Relaxed structures: Fm-3m KCl(110) on Ia-3 Gd2O3(110)

6 cells of KCl(110) on 2 of Gd2O3(110), with [1-1-1] along [001]; the film is strained by −0.9% and −0.9% in the plane and +0.8% along its normal. The learned potential PET-MAD placed the film on the substrate, for up to three pairs of terminations. DFT then relaxed up to 6 Å on each side of the interface, with the rest of the substrate held and the rest of the film rigid, and the same atoms of each slab alone.

The interface (54 Cl, 80 Gd, 54 K and 120 O atoms), relaxed in r2SCAN+rVV10:
308
Lattice="6.1873 8.7502 0 -12.3746 8.7502 0 0 0 50.4" pbc="T T F"
O 0.876 4.303 6.506
O -2.218 13.053 6.506
O -8.52 11.083 6.572
O 0.761 11.083 6.572
O -2.565 5.975 6.737
Gd -8.03 8.959 6.705
Gd 1.25 8.959 6.705
O -5.659 14.725 6.737
O -6.801 7.079 6.785
O 2.48 7.079 6.785
Gd 1.564 2.264 6.88
Gd -4.621 6.597 6.895
Gd 4.66 6.597 6.895
Gd -1.53 11.014 6.88
Gd -1.237 4.229 7.042
Gd -4.33 12.979 7.042
O -0.645 2.017 7.077
O -10.089 8.773 7.106
O -0.808 8.773 7.106
O -3.738 10.767 7.077
Gd -7.53 5.41 8.199
Gd 1.751 5.41 8.199
O -3.969 7.934 8.413
O 5.312 7.934 8.413
O -5.194 5.288 8.477
Gd -1.749 7.345 8.49
O -7.052 9.601 8.488
O 2.229 9.601 8.488
O -8.288 14.038 8.477
Gd -4.843 16.096 8.49
Gd -7.906 11.785 8.581
Gd 1.375 11.785 8.581
O -2.598 3.417 8.711
O -0.466 5.474 8.725
O -5.691 12.168 8.711
O -3.559 14.224 8.725
Gd -1.718 1.28 8.812
O 2.132 3.162 8.78
Gd -4.812 10.03 8.812
O -0.961 11.912 8.78
O -10.02 8.64 10.124
O -0.739 8.64 10.124
O -7.184 6.539 10.204
O 2.097 6.539 10.204
Gd -4.848 6.729 10.25
Gd 4.433 6.729 10.25
O -0.471 2.337 10.382
O -3.565 11.087 10.382
Gd -1.538 4.38 10.463
O -2.618 6.421 10.523
Gd -7.742 8.751 10.475
Gd 1.539 8.751 10.475
Gd -4.632 13.13 10.463
O -5.712 15.171 10.523
Gd -10.624 10.786 10.689
Gd -1.343 10.786 10.689
O -8.28 10.966 10.698
O 1.001 10.966 10.698
O -5.444 8.827 10.781
O 3.837 8.827 10.781
O -2.605 3.268 12.135
O -5.177 5.64 12.147
Gd -10.634 7.519 12.063
Gd -1.353 7.519 12.063
O -5.699 12.018 12.135
O -8.271 14.39 12.147
O -0.489 5.318 12.229
O -3.582 14.069 12.229
Gd -1.353 1.368 12.301
Gd -7.54 5.743 12.301
Gd 1.741 5.743 12.301
Gd -4.447 10.118 12.301
O 2.083 3.5 12.372
O -1.01 12.25 12.372
Gd -4.835 3.418 12.538
O -8.425 7.937 12.454
O 0.856 7.937 12.454
O -11.519 9.571 12.467
O -2.238 9.571 12.467
Gd -7.928 12.169 12.538
O -5.331 8.743 13.876
O 3.95 8.743 13.876
Gd -1.741 4.512 13.958
O -2.355 6.801 13.97
Gd -4.835 13.262 13.958
O -5.448 15.552 13.97
O -8.542 10.623 14.101
O 0.739 10.623 14.101
Gd 1.547 2.188 14.195
Gd -4.641 6.563 14.195
Gd 4.641 6.563 14.195
Gd -1.547 10.938 14.195
O -0.739 2.502 14.29
O -3.833 11.252 14.29
O -6.926 6.324 14.42
O 2.355 6.324 14.42
Gd -7.54 8.613 14.433
Gd 1.741 8.613 14.433
O -3.95 4.383 14.514
O -7.043 13.133 14.514
Gd -1.353 0.957 15.852
O 2.238 3.554 15.923
O -0.856 5.189 15.936
Gd -4.447 9.707 15.852
O -0.856 12.304 15.923
O -3.95 13.939 15.936
O -11.365 9.626 16.018
O -2.084 9.626 16.018
Gd -1.741 7.382 16.09
Gd -7.928 11.757 16.09
Gd 1.353 11.757 16.09
Gd -4.835 16.132 16.09
O -4.104 7.485 16.243
O 5.177 7.485 16.243
O -8.792 7.807 16.161
O 0.489 7.807 16.161
Gd -7.928 5.606 16.327
Gd 1.353 5.606 16.327
O -6.676 9.857 16.256
O 2.605 9.857 16.256
Gd 1.353 2.325 17.747
O -3.833 4.3 17.665
Gd -1.741 11.075 17.747
O -6.926 13.05 17.665
O -1.01 2.14 17.759
O -4.104 10.891 17.759
O -6.676 6.7 17.89
O 2.605 6.7 17.89
Gd -1.547 4.375 17.984
Gd -7.734 8.75 17.984
Gd 1.547 8.75 17.984
Gd -4.641 13.125 17.984
O -8.792 10.8 18.078
O 0.489 10.8 18.078
Gd -4.447 6.426 18.222
O -2.084 6.61 18.209
Gd -7.54 15.176 18.222
O -5.177 15.36 18.209
O 0.739 4.45 18.303
O -2.355 13.201 18.303
Gd -4.42 3.155 19.622
O -8.799 7.633 19.682
O 0.463 7.634 19.72
O -11.37 10.021 19.717
O -2.083 9.972 19.72
Gd -7.548 11.908 19.655
O -6.665 9.688 19.787
O 2.6 9.694 19.825
Gd -1.352 1.377 19.871
Gd -7.535 5.734 19.852
Gd 1.775 5.749 19.88
O 5.189 7.892 19.932
Gd -4.457 10.113 19.859
O -5.328 5.196 20.048
O -4.115 7.866 19.954
O -5.33 12.313 20.016
O -8.402 13.973 20.039
O -2.2 3.603 20.053
Gd -11.034 7.815 20.062
Gd -1.781 7.768 20.107
O -2.222 13.045 21.441
O 0.944 4.37 21.487
Gd 1.317 8.848 21.547
Gd -7.898 8.868 21.517
O -8.564 11.108 21.513
O 0.679 11.163 21.452
O -2.419 6.244 21.741
O -5.434 15.048 21.671
Gd 1.546 2.19 21.794
O -7.018 6.808 21.844
Gd -1.58 10.87 21.796
Gd -4.748 6.592 21.863
Gd 4.643 6.581 21.865
O 2.385 6.906 21.86
O -0.745 1.939 21.995
O -3.857 10.692 21.986
Gd -4.512 12.984 22.029
Gd -1.303 4.269 22.078
O -10.107 8.756 22.085
O -0.91 8.709 22.176
O -8.273 13.763 23.253
Gd -1.442 13.91 23.296
Gd 1.85 5.252 23.39
O -6.943 9.502 23.425
Gd 1.346 11.828 23.424
O -2.649 3.357 23.506
O -5.356 5.236 23.542
O -3.996 7.997 23.482
O 2.146 9.639 23.473
Gd -4.76 16.149 23.488
Gd -1.861 7.309 23.558
O 5.471 8.004 23.645
Gd -7.992 11.636 23.643
O -5.763 12.078 23.578
Gd 4.242 9.977 23.725
O -3.583 14.281 23.737
O 2.047 3.033 23.819
O -0.336 5.741 23.808
Gd -4.905 10.016 23.792
O -0.943 11.748 23.798
K -5.515 6.978 25.624
K -5.267 13.307 25.67
Cl 2.879 6.231 26.043
Cl -10.103 7.656 26.115
K 1.254 2.311 26.198
Cl -3.692 10.793 26.243
K -0.723 10.78 26.167
Cl -2.666 6.96 26.324
Cl -1.846 1.795 26.379
Cl -8.037 11.246 26.44
K -6.919 16.264 26.366
K 0.116 6.453 26.481
Cl -6.027 4.402 27.971
K -2.814 4.373 28.173
Cl -5.986 8.582 28.415
Cl 0.153 8.899 28.433
K -2.916 13.433 28.427
Cl 0.311 4.378 28.536
K -8.955 9.007 28.523
K -8.951 13.268 28.53
K -3.026 8.882 28.599
K 3.233 8.892 28.626
Cl -5.937 13.622 28.554
Cl -12.121 9.002 28.764
K -5.976 11.082 30.465
Cl -2.938 2.406 30.642
K -5.935 6.609 30.629
Cl -2.857 6.609 30.619
K 0.199 11.149 30.611
Cl -2.865 11.184 30.606
Cl -8.998 6.718 30.68
K 0.206 6.681 30.677
Cl 3.298 6.724 30.705
Cl -9.045 11.125 30.728
K 0.203 2.382 30.785
K -5.922 15.535 30.799
Cl -5.964 4.544 32.902
K -2.87 4.544 32.902
Cl 0.224 4.544 32.902
Cl -12.151 8.919 32.902
K -9.058 8.919 32.902
Cl -5.964 8.919 32.902
K -2.87 8.919 32.902
Cl 0.223 8.919 32.902
K 3.317 8.919 32.902
K -9.057 13.294 32.902
Cl -5.964 13.294 32.902
K -2.87 13.294 32.902
Cl -2.87 2.356 35.125
K 0.223 2.356 35.125
Cl -9.058 6.731 35.125
K -5.964 6.731 35.125
Cl -2.87 6.731 35.125
K 0.224 6.731 35.125
Cl 3.317 6.731 35.125
Cl -9.058 11.106 35.125
K -5.964 11.106 35.125
Cl -2.87 11.106 35.125
K 0.224 11.106 35.125
K -5.964 15.481 35.125
Cl -5.964 4.544 37.347
K -2.87 4.544 37.347
Cl 0.224 4.544 37.347
Cl -12.151 8.919 37.347
K -9.058 8.919 37.347
Cl -5.964 8.919 37.347
K -2.87 8.919 37.347
Cl 0.223 8.919 37.347
K 3.317 8.919 37.347
K -9.057 13.294 37.347
Cl -5.964 13.294 37.347
K -2.87 13.294 37.347
Cl -2.87 2.356 39.57
K 0.223 2.356 39.57
Cl -9.058 6.731 39.57
K -5.964 6.731 39.57
Cl -2.87 6.731 39.57
K 0.224 6.731 39.57
Cl 3.317 6.731 39.57
Cl -9.058 11.106 39.57
K -5.964 11.106 39.57
Cl -2.87 11.106 39.57
K 0.224 11.106 39.57
K -5.964 15.481 39.57
Cl -5.961 4.544 41.814
K -2.867 4.546 41.824
Cl 0.227 4.544 41.814
Cl -12.148 8.919 41.814
K -9.054 8.921 41.824
Cl -5.961 8.919 41.814
K -2.867 8.921 41.824
Cl 0.227 8.919 41.814
K 3.321 8.921 41.824
K -9.054 13.296 41.824
Cl -5.961 13.294 41.814
K -2.867 13.296 41.824
K 0.221 2.352 43.922
K -5.966 6.727 43.922
K 0.221 6.727 43.922
K -5.966 11.102 43.922
K 0.221 11.102 43.922
K -5.966 15.477 43.922
Cl -2.871 2.36 43.975
Cl -9.058 6.735 43.975
Cl -2.871 6.735 43.975
Cl 3.316 6.735 43.975
Cl -9.058 11.111 43.975
Cl -2.871 11.111 43.975

The strained slab of Fm-3m KCl(110) alone (54 Cl and 54 K atoms), relaxed in r2SCAN+rVV10:
108
Lattice="6.1873 8.7502 0 -12.3746 8.7502 0 0 0 30.72" pbc="T T F"
Cl -2.875 2.367 6.513
Cl -9.062 6.743 6.512
Cl -2.878 6.743 6.511
Cl 3.311 6.743 6.509
Cl -9.06 11.114 6.514
Cl -2.872 11.116 6.512
K 0.219 2.361 6.583
K -5.971 6.739 6.581
K 0.214 6.736 6.578
K -5.97 11.11 6.583
K 0.219 11.109 6.583
K -5.971 15.487 6.579
Cl -5.968 4.553 8.696
K -2.871 4.554 8.66
Cl 0.221 4.555 8.696
Cl -12.157 8.927 8.697
K -9.06 8.928 8.664
Cl -5.968 8.928 8.7
K -2.873 8.928 8.661
Cl 0.219 8.924 8.698
K 3.314 8.926 8.658
K -9.059 13.306 8.658
Cl -5.968 13.303 8.696
K -2.873 13.303 8.658
Cl -2.87 2.366 10.919
K 0.224 2.364 10.934
Cl -9.06 6.742 10.919
K -5.965 6.738 10.936
Cl -2.873 6.741 10.919
K 0.223 6.738 10.937
Cl 3.315 6.742 10.919
Cl -9.059 11.118 10.919
K -5.963 11.114 10.935
Cl -2.87 11.117 10.919
K 0.225 11.114 10.935
K -5.965 15.489 10.936
Cl -5.962 4.553 13.138
K -2.869 4.553 13.138
Cl 0.225 4.553 13.138
Cl -12.15 8.928 13.138
K -9.056 8.928 13.138
Cl -5.962 8.928 13.138
K -2.869 8.928 13.138
Cl 0.225 8.928 13.138
K 3.319 8.928 13.138
K -9.056 13.303 13.138
Cl -5.962 13.303 13.138
K -2.869 13.303 13.138
Cl -2.869 2.365 15.361
K 0.225 2.365 15.361
Cl -9.056 6.74 15.361
K -5.962 6.74 15.361
Cl -2.869 6.74 15.361
K 0.225 6.74 15.361
Cl 3.319 6.74 15.361
Cl -9.056 11.116 15.361
K -5.962 11.116 15.361
Cl -2.869 11.116 15.361
K 0.225 11.116 15.361
K -5.962 15.491 15.361
Cl -5.962 4.553 17.583
K -2.869 4.553 17.583
Cl 0.225 4.553 17.583
Cl -12.15 8.928 17.583
K -9.056 8.928 17.583
Cl -5.962 8.928 17.583
K -2.869 8.928 17.583
Cl 0.225 8.928 17.583
K 3.319 8.928 17.583
K -9.056 13.303 17.583
Cl -5.962 13.303 17.583
K -2.869 13.303 17.583
Cl -2.869 2.365 19.806
K 0.225 2.365 19.806
Cl -9.056 6.74 19.806
K -5.962 6.74 19.806
Cl -2.869 6.74 19.806
K 0.225 6.74 19.806
Cl 3.319 6.74 19.806
Cl -9.056 11.116 19.806
K -5.962 11.116 19.806
Cl -2.869 11.116 19.806
K 0.225 11.116 19.806
K -5.962 15.491 19.806
Cl -5.959 4.553 22.05
K -2.865 4.555 22.06
Cl 0.228 4.553 22.05
Cl -12.147 8.929 22.05
K -9.052 8.93 22.06
Cl -5.959 8.929 22.05
K -2.865 8.93 22.06
Cl 0.228 8.929 22.05
K 3.322 8.93 22.06
K -9.052 13.305 22.06
Cl -5.959 13.304 22.05
K -2.865 13.305 22.06
Cl -2.869 2.369 24.211
K 0.223 2.361 24.158
Cl -9.057 6.745 24.211
K -5.965 6.736 24.158
Cl -2.869 6.745 24.211
K 0.223 6.736 24.158
Cl 3.318 6.745 24.211
Cl -9.057 11.12 24.211
K -5.965 11.111 24.158
Cl -2.869 11.12 24.211
K 0.223 11.111 24.158
K -5.965 15.486 24.158

The interface (54 Cl, 80 Gd, 54 K and 120 O atoms), relaxed in r2SCAN+rVV10:
308
Lattice="6.1873 8.7502 0 -12.3746 8.7502 0 0 0 50.4" pbc="T T F"
O -7.148 9.618 6.53
O 2.133 9.618 6.53
O -5.309 5.198 6.648
Gd 1.771 5.185 6.601
O -3.78 8.121 6.569
O 5.501 8.121 6.569
O -8.402 13.948 6.648
Gd -1.323 13.935 6.601
O -0.416 5.6 6.76
Gd -1.784 7.336 6.8
Gd -7.927 11.725 6.796
Gd 1.354 11.725 6.796
O -3.51 14.35 6.76
Gd -4.878 16.086 6.8
O 2.098 3.131 6.874
O -2.712 3.303 6.936
O -0.996 11.882 6.874
O -5.806 12.053 6.936
Gd -4.987 9.948 6.952
Gd 4.294 9.948 6.952
Gd -4.83 6.703 8.149
Gd 4.451 6.703 8.149
O -10.045 8.646 8.128
O -0.764 8.646 8.128
O -7.197 6.516 8.27
O 2.084 6.516 8.27
O -0.491 2.303 8.421
Gd -1.507 4.33 8.386
Gd -7.763 8.736 8.45
Gd 1.518 8.736 8.45
O -3.585 11.053 8.421
Gd -4.601 13.081 8.386
O -2.595 6.398 8.557
O -5.688 15.149 8.557
Gd -10.669 10.774 8.73
Gd -1.388 10.774 8.73
O -5.512 8.861 8.795
O 3.769 8.861 8.795
O -8.318 10.929 8.797
O 0.962 10.929 8.797
O -2.601 3.291 10.193
O -5.173 5.671 10.17
Gd -1.333 7.495 10.152
O -5.694 12.041 10.193
O -8.266 14.421 10.17
Gd -4.427 16.245 10.152
O -0.475 5.331 10.282
O -3.569 14.081 10.282
Gd -1.362 1.392 10.358
O 2.074 3.515 10.429
Gd -7.538 5.739 10.367
Gd 1.743 5.739 10.367
Gd -4.455 10.142 10.358
O -1.02 12.266 10.429
O -8.447 7.917 10.515
O 0.834 7.917 10.515
O -11.51 9.545 10.53
O -2.229 9.545 10.53
Gd -4.825 3.442 10.589
Gd -7.919 12.193 10.589
O -5.331 8.743 11.879
O 3.95 8.743 11.879
Gd -1.741 4.512 11.96
O -2.355 6.801 11.973
Gd -4.835 13.262 11.96
O -5.448 15.552 11.973
O -8.542 10.623 12.104
O 0.739 10.623 12.104
Gd 1.547 2.188 12.198
Gd -4.641 6.563 12.198
Gd 4.641 6.563 12.198
Gd -1.547 10.938 12.198
O -0.739 2.502 12.292
O -3.833 11.252 12.292
O -6.926 6.324 12.423
O 2.355 6.324 12.423
Gd -7.54 8.613 12.436
Gd 1.741 8.613 12.436
O -3.95 4.383 12.517
O -7.043 13.133 12.517
Gd -1.353 0.957 13.855
O 2.238 3.554 13.926
O -0.856 5.189 13.939
Gd -4.447 9.707 13.855
O -0.856 12.304 13.926
O -3.95 13.939 13.939
O -11.365 9.626 14.021
O -2.084 9.626 14.021
Gd -1.741 7.382 14.092
Gd -7.928 11.757 14.092
Gd 1.353 11.757 14.092
Gd -4.835 16.132 14.092
O -4.104 7.485 14.246
O 5.177 7.485 14.246
O -8.792 7.807 14.164
O 0.489 7.807 14.164
Gd -7.928 5.606 14.33
Gd 1.353 5.606 14.33
O -6.676 9.857 14.258
O 2.605 9.857 14.258
Gd 1.353 2.325 15.749
O -3.833 4.3 15.668
Gd -1.741 11.075 15.749
O -6.926 13.05 15.668
O -1.01 2.14 15.762
O -4.104 10.891 15.762
O -6.676 6.7 15.892
O 2.605 6.7 15.892
Gd -1.547 4.375 15.987
Gd -7.734 8.75 15.987
Gd 1.547 8.75 15.987
Gd -4.641 13.125 15.987
O -8.792 10.8 16.081
O 0.489 10.8 16.081
Gd -4.447 6.426 16.224
O -2.084 6.61 16.212
Gd -7.54 15.176 16.224
O -5.177 15.36 16.212
O 0.739 4.45 16.306
O -2.355 13.201 16.306
Gd -4.447 3.144 17.644
Gd -7.54 11.894 17.644
O -8.792 7.643 17.715
O 0.489 7.643 17.715
O -11.364 10.015 17.728
O -2.083 10.015 17.728
O -6.676 9.694 17.81
O 2.605 9.693 17.81
Gd -1.353 1.368 17.881
Gd -7.54 5.743 17.881
Gd 1.741 5.743 17.881
Gd -4.447 10.118 17.881
O -2.238 3.562 18.035
O -5.331 5.196 18.047
O -4.104 7.875 17.953
O 5.177 7.875 17.953
O -5.331 12.312 18.035
O -8.425 13.946 18.047
Gd -11.022 7.794 18.119
Gd -1.741 7.794 18.119
O 0.836 4.353 19.424
Gd -7.955 8.886 19.504
Gd 1.346 8.899 19.53
O -8.556 11.159 19.518
O -2.219 13.134 19.467
O 0.754 11.199 19.574
O -2.352 6.241 19.693
O -5.455 15.01 19.706
Gd -4.633 6.565 19.785
Gd 4.637 6.571 19.775
O 2.354 6.897 19.834
Gd -10.832 10.922 19.777
Gd -1.537 10.945 19.757
O -6.922 6.887 19.88
O -0.748 1.933 20.008
Gd -1.348 4.212 19.987
O -3.814 10.707 19.992
Gd -4.415 13.006 19.963
O -10.168 8.735 20.115
O -0.856 8.76 20.112
Gd 1.754 5.341 21.398
O -7.006 9.573 21.423
Gd -7.483 5.374 21.491
O 2.221 9.61 21.515
O -5.161 5.266 21.605
O -3.935 7.921 21.561
O 5.27 7.9 21.566
Gd -7.889 11.799 21.633
O -8.301 14.017 21.565
Gd -1.721 7.327 21.736
Gd 1.321 11.783 21.739
O -5.646 12.207 21.704
O 2.146 3.115 21.784
O -2.591 3.396 21.788
O -0.484 5.401 21.813
O -1.025 11.86 21.817
O -3.568 14.278 21.84
Gd -4.907 16.146 21.769
Gd -1.685 1.22 22.01
Gd -4.798 10.001 21.959
O 1.999 6.645 23.143
O -10.027 8.739 23.183
Gd 4.298 6.735 23.321
Gd -4.769 6.794 23.342
Gd -7.702 8.745 23.309
O -0.8 8.68 23.302
O -0.317 2.346 23.436
Gd -1.521 4.299 23.413
O -7.095 6.534 23.372
Gd 1.57 8.788 23.41
Gd -4.581 13.192 23.379
O -2.616 6.197 23.517
O -3.602 11.153 23.453
O -8.196 10.941 23.648
O -5.919 14.918 23.646
Gd -1.403 10.713 23.665
Gd -10.441 10.772 23.686
O -5.539 8.84 23.803
O 3.749 8.851 23.83
O 0.832 10.973 23.825
K -1.249 7.259 25.576
K -0.953 1.068 25.733
Cl -2.61 3.497 25.831
K -5.086 10.318 25.791
Cl -3.314 13.751 25.785
Cl 3.599 6.484 26.14
K -6.966 6.401 26.209
Cl -4.103 6.833 26.279
K -5.818 15.214 26.324
Cl -2.057 10.423 26.375
Cl -10.359 10.596 26.411
K 0.91 11.115 26.467
K -9.391 12.962 28.169
Cl -6.413 8.702 28.346
Cl -6.15 12.849 28.315
Cl 0.072 8.581 28.354
Cl -0.077 4.441 28.474
K -3.087 4.559 28.52
K 3.056 8.345 28.529
K -3.082 12.746 28.548
Cl -0.044 13.104 28.508
Cl -6.31 17.265 28.537
K -3.17 8.587 28.575
K -9.449 8.758 28.584
K -0.085 2.145 30.54
Cl 2.992 10.813 30.487
K -6.305 10.822 30.621
K -0.064 10.784 30.628
K -6.26 15.071 30.639
Cl -3.16 15.14 30.56
Cl 3.058 6.334 30.69
K -6.263 6.504 30.654
K -0.018 6.451 30.663
Cl -3.181 10.738 30.727
Cl -9.365 10.866 30.676
Cl -3.162 6.502 30.763
K -3.168 4.243 32.877
Cl -0.074 4.243 32.877
K -9.355 8.618 32.877
Cl -6.262 8.618 32.877
K -3.168 8.618 32.877
Cl -0.074 8.618 32.877
K 3.019 8.618 32.877
K -9.355 12.993 32.877
Cl -6.262 12.993 32.877
K -3.168 12.993 32.877
Cl -0.074 12.993 32.877
Cl -6.262 17.368 32.877
K -0.075 2.055 35.1
K -6.262 6.43 35.1
Cl -3.168 6.43 35.1
K -0.075 6.43 35.1
Cl 3.019 6.43 35.1
Cl -9.355 10.805 35.1
K -6.262 10.805 35.1
Cl -3.168 10.805 35.1
K -0.074 10.805 35.1
Cl 3.019 10.805 35.1
K -6.262 15.18 35.1
Cl -3.168 15.181 35.1
K -3.168 4.243 37.323
Cl -0.074 4.243 37.323
K -9.355 8.618 37.323
Cl -6.262 8.618 37.323
K -3.168 8.618 37.323
Cl -0.074 8.618 37.323
K 3.019 8.618 37.323
K -9.355 12.993 37.323
Cl -6.262 12.993 37.323
K -3.168 12.993 37.323
Cl -0.074 12.993 37.323
Cl -6.262 17.368 37.323
K -0.075 2.055 39.546
K -6.262 6.43 39.546
Cl -3.168 6.43 39.546
K -0.075 6.43 39.546
Cl 3.019 6.43 39.546
Cl -9.355 10.805 39.546
K -6.262 10.805 39.546
Cl -3.168 10.805 39.546
K -0.074 10.805 39.546
Cl 3.019 10.805 39.546
K -6.262 15.18 39.546
Cl -3.168 15.181 39.546
K -3.165 4.245 41.8
Cl -0.071 4.243 41.79
K -9.352 8.62 41.8
Cl -6.259 8.618 41.79
K -3.165 8.62 41.8
Cl -0.071 8.618 41.79
K 3.023 8.62 41.8
K -9.352 12.995 41.8
Cl -6.259 12.993 41.79
K -3.165 12.995 41.8
Cl -0.071 12.993 41.79
Cl -6.259 17.369 41.79
K -0.077 2.051 43.897
K -6.264 6.426 43.897
K -0.077 6.426 43.897
K -6.264 10.801 43.897
K -0.077 10.801 43.897
K -6.264 15.176 43.897
Cl -3.169 6.434 43.95
Cl 3.019 6.434 43.95
Cl -9.356 10.809 43.95
Cl -3.169 10.809 43.95
Cl 3.019 10.809 43.95
Cl -3.169 15.184 43.95
